Relaxed point defects in SrAl4 (I4/mmm)

Each is one defect in a periodic cell, named by the atoms that it adds and removes. Nearby atoms may have rearranged, and its site needn't be the most stable one. Unless it was free, the lattice is the bulk crystal's, which may come from another functional.

One interstitial N atom (Al52NSr13), relaxed in r2SCAN with the lattice free:
66
Lattice="0 0 11.2868 -11.0677 -2.2271 -5.6434 2.2067 -11.1014 5.6434" pbc="T T T"
Al -8.861 -2.227 -2.843
Al -6.658 -2.236 -1.378
Al -11.04 -2.237 -1.299
Sr -4.413 -4.46 -0.074
Sr -8.842 -8.89 0.012
Sr -8.796 -4.43 0.005
Sr -0.027 -0.021 0.005
Al -6.323 -2.224 1.248
Al -2.5 -2.228 1.248
Al -6.641 -11.1 1.305
Al -6.631 -6.647 1.325
Al -2.201 -6.643 1.32
Al -10.966 -2.222 1.327
N -4.411 -2.226 1.281
Al -8.84 -11.116 2.829
Al -4.432 -11.094 2.804
Al -6.63 -8.885 2.819
Al -2.208 -8.858 2.826
Al -8.844 -6.664 2.829
Al -4.413 -6.684 2.824
Al 0.018 -6.646 2.822
Al -8.71 -2.238 2.802
Al -0.112 -2.213 2.802
Al -6.658 -4.419 2.856
Al -2.169 -4.42 2.856
Al -4.411 -2.226 3.139
Al -8.842 -8.89 4.333
Al -4.425 -8.891 4.334
Al 0.012 -8.865 4.331
Al -8.85 -4.441 4.345
Al 0.03 -4.419 4.335
Al -4.413 -4.502 4.369
Sr -2.202 -11.093 5.569
Sr -6.589 -11.131 5.651
Sr -6.648 -6.681 5.662
Sr -2.188 -6.679 5.661
Sr -6.634 -2.229 5.682
Sr -2.189 -2.222 5.682
Al 0.026 -4.453 6.949
Al -8.842 -8.89 6.951
Al -4.415 -8.91 6.964
Al 0.015 -8.905 6.968
Al -8.924 -4.456 6.971
Al -4.431 -4.471 6.977
Al -6.668 -4.477 8.448
Al -2.184 -4.459 8.447
Al -4.411 -2.226 8.441
Al 0.039 -2.224 8.444
Al -8.848 -11.107 8.465
Al -4.446 -11.133 8.499
Al 0.042 -11.134 8.5
Al -6.633 -8.907 8.466
Al -2.203 -8.869 8.468
Al -8.835 -6.673 8.465
Al -4.408 -6.695 8.469
Al 0.014 -6.667 8.462
Al -2.164 -2.215 9.909
Al -6.645 -11.133 9.978
Al -2.203 -11.051 10.013
Al -6.628 -6.687 9.974
Al -2.19 -6.661 9.977
Sr -4.427 -8.874 11.304
Sr 0.032 -8.871 11.305
Sr -0.026 -4.421 11.294
Al -2.185 -11.082 12.621
Al 0.053 -11.075 14.091
